Relaxed point defects in Pa3SbN4 (P4/mmm)

Each is one defect in a periodic cell, named by the atoms that it adds and removes. Nearby atoms may have rearranged, and its site needn't be the most stable one. Unless it was free, the lattice is the bulk crystal's, which may come from another functional.

One interstitial He atom (HeN32Pa24Sb8), relaxed in r2SCAN with the lattice free:
65
Lattice="-7.7904 -7.7904 0 -7.7904 7.7904 0 7.7904 0 -8.991" pbc="T T T"
N -0.019 -5.84 -7.59
N -1.952 -3.889 -7.609
N 1.943 -3.878 -7.59
N -3.896 -1.945 -7.609
N -0.008 -1.945 -7.609
N 3.894 -1.945 -7.609
N -5.847 -0.012 -7.59
N -1.952 -0.001 -7.609
N 1.943 0.002 -7.607
N 5.838 -0.001 -7.609
N -3.885 1.95 -7.59
N -0.004 1.95 -7.607
N 3.891 1.95 -7.607
N -1.952 3.901 -7.609
N 1.943 3.897 -7.607
N -0.008 5.845 -7.609
Pa -1.953 -5.84 -6.525
Pa -5.847 -1.946 -6.525
Pa -1.952 -1.945 -6.526
Pa 1.943 -1.945 -6.525
Pa -5.847 1.95 -6.517
Pa -1.951 1.95 -6.525
Pa 1.943 1.95 -6.529
Pa -1.952 5.845 -6.526
Sb -3.9 -3.893 -4.498
Sb -0.004 -3.893 -4.498
Sb -7.795 0.002 -4.498
Sb -3.9 0.002 -4.498
Sb -0.004 0.002 -4.498
Sb 3.891 0.002 -4.498
Sb -3.9 3.897 -4.498
Sb -0.004 3.897 -4.498
Pa -5.847 -5.84 -2.48
Pa -9.742 -1.945 -2.471
Pa -5.847 -1.945 -2.472
Pa -1.952 -1.945 -2.471
Pa -9.742 1.95 -2.472
Pa -5.847 1.95 -2.468
Pa -1.953 1.95 -2.472
Pa -5.847 5.845 -2.472
N -7.81 -5.84 -1.407
N -9.743 -3.889 -1.387
N -5.847 -3.878 -1.407
N -11.686 -1.945 -1.387
N -7.799 -1.945 -1.387
N -3.896 -1.945 -1.387
N -13.638 -0.012 -1.407
N -9.742 -0.001 -1.387
N -5.847 0.002 -1.39
N -1.952 -0.001 -1.387
N -11.675 1.95 -1.407
N -7.795 1.95 -1.39
N -3.9 1.95 -1.39
N -9.742 3.901 -1.387
N -5.847 3.897 -1.39
N -7.799 5.845 -1.387
He -5.847 -5.84 -0.003
Pa -7.809 -3.879 -0.003
Pa -3.886 -3.879 -0.003
Pa -11.676 -0.012 -0.003
Pa -7.795 0.003 -0.003
Pa -3.9 0.003 -0.003
Pa -0.018 -0.012 -0.003
Pa -7.795 3.897 -0.003
Pa -3.9 3.897 -0.003
